Bi2Br4ICl (Cm)

Bi2Br4ICl was modelled from ScBr2I (C2/m; itself a constructed crystal) by replacing 50% of the I by Cl in an ordered pattern, then replacing Sc by Bi.

How was it computed?
HSE06+D3: hybrid DFT (VASP), gave the structure
r2SCAN+D3(BJ): meta-GGA DFT (our DFT code), relaxed for itself
MACE-MPA-0+D3(BJ): machine-learned potential, relaxed for itself

Computing times, on virtual CPUs of a shared AMD EPYC server
Method | k-points | One run
HSE06+D3 (VASP) | 2×2×2 | not given
r2SCAN+D3(BJ) (our DFT code) | 5×5×4 | 84 s on 1 CPU
r2SCAN+rVV10 (our DFT code) | 5×5×4 | 74 s on 1 CPU
DD-r2SCANH (our DFT code) | 3×3×2 | 95 s on 1 CPU
MACE-MPA-0+D3(BJ) | n/a | under 1 s on 1 CPU
One run is the wall time to compute the 8-atom cell from scratch, at fixed geometry with those k-points, plus any analysis of its bands, orbitals and charges, which differs between methods. One run of DD-r2SCANH (our DFT code) leaves out the run for its permittivity. Semilocal runs correct the energies, forces and stresses of HSE06+D3 (VASP) for a coarse k-mesh, and a single run's time leaves them out.

Spin-orbit coupling is left out of the properties listed below, though the crystal holds Bi and I. The formation energy's elemental references include the Br2 molecule and the I2 molecule. HSE06+D3 (VASP): In tests on layered crystals, this functional mostly had a layer's own lattice within 1%, but put the layers 2 to 3% too far apart. The HSE06+D3 k-mesh is coarse, which can put its gap about 0.1 eV off.

What does the calculation predict?
Property | HSE06+D3 | r2SCAN+D3(BJ) | MACE-MPA-0+D3(BJ)
Band gap (eV) | 3.55 | 3.03 | n/a
Formation energy (eV/atom) | n/a | −1.017 | −1.047
Volume per atom (Å³) | 38.14 | 36.62 | 36.86
Bulk modulus (GPa) | n/a | n/a | 9
Harmonic-mean electron mass (m_e) | n/a | 0.711 | n/a

In HSE06+D3 the gap is nearly direct; the conduction edge is mainly Bi p. LDA in the program GPAW disagrees on the volume per atom, giving 33.77 Å³.

What is known of its stability?
At 0 K, HSE06+D3 finds no imaginary vibration at the zone centre.

Where are the atoms?
The crystal is monoclinic, Cm (No. 8), with a = 7.256 Å, b = 12.607 Å, c = 7.122 Å, β = 110.5°. Its sites are Bi 4b (0.498, 0.3337, 0.996); Br 4b (0.230, 0.1773, 0.746), 4b (0.247, 0.3274, 0.235); Cl 2a (0.791, 0, 0.770); I 2a (0.259, 0, 0.276).